CuTl2PSe2 (I-4m2)

This crystal was modelled from CuIn2PSe2 (I-4m2; itself a constructed crystal) by replacing In by Tl.

Method
The geometry is from r2SCAN (our DFT code, 500 eV cutoff) under symmetry constraints. Values from PBEsol (our DFT code) follow a separate relaxation.

Computing times, on virtual CPUs of a shared AMD EPYC server
Method | k-points | One run
r2SCAN (our DFT code) | 9×9×9 | 1.7 min on 1 CPU
PBEsol (our DFT code) | 9×9×9 | 63 s on 1 CPU
r2SCAN+D3(BJ)-ATM (our DFT code) | 9×9×9 | 2.8 min on 1 CPU
HSE06 (our DFT code) | 9×9×9 | 51 s on 16 CPUs
One run is the wall time to compute the 6-atom cell from scratch, at fixed geometry with those k-points, plus any analysis of its bands, orbitals and charges, which differs between methods.

The formation energy's elemental references include orthorhombic P. For the thermal conductivity, force constants were fitted to randomly displaced supercells, with k-meshes of their own, for the phonons' Boltzmann equation with three-phonon, four-phonon and isotope scattering. The crystal is perfect, ordered and at its 0 K volume, and conduction and scattering by electrons are left out. With r2SCAN or PBEsol, half of about 90 measured crystals came within a fifth and nine in ten within a factor of 2, not counting the softest and most anharmonic, for which no value is given. Where a gap was too narrow for Born charges, long-range dipole forces are left out, which in tests changed a value by up to about 10%. A learned potential lacks long-range dipole forces, and is typically 10 to 25% from DFT.

Structure
data_CuTl2PSe2
_symmetry_space_group_name_H-M 'I-4m2'
_symmetry_Int_Tables_number 119
_cell_length_a 4.234
_cell_length_b 4.234
_cell_length_c 17.655
_cell_angle_alpha 90
_cell_angle_beta 90
_cell_angle_gamma 90
loop_
_atom_site_label
_atom_site_fract_x
_atom_site_fract_y
_atom_site_fract_z
P1 0 0.5 0.25
Cu1 0 0 0
Se1 0.5 0 0.0675
Tl1 0 0 0.3363

Stability
At 0 K, r2SCAN finds no imaginary vibration at the zone centre.

Properties
Property | Method and value
Formation energy (eV/atom) | r2SCAN gives −0.145, PBEsol gives −0.059
Volume per atom (Å³) | r2SCAN gives 26.38, PBEsol gives 25.82
Mean lattice thermal conductivity at 300 K (W/(m K)) | r2SCAN gives 5.41, PBEsol gives 5.46
Bulk modulus (GPa) | PBEsol gives 56

It has no band gap in r2SCAN, and the states at the Fermi level are mainly Se p and Cu d. It has none in HSE06 either. Local-orbital vdW-DF2 in the program SIESTA disagrees on the volume per atom, giving 31.32 Å³.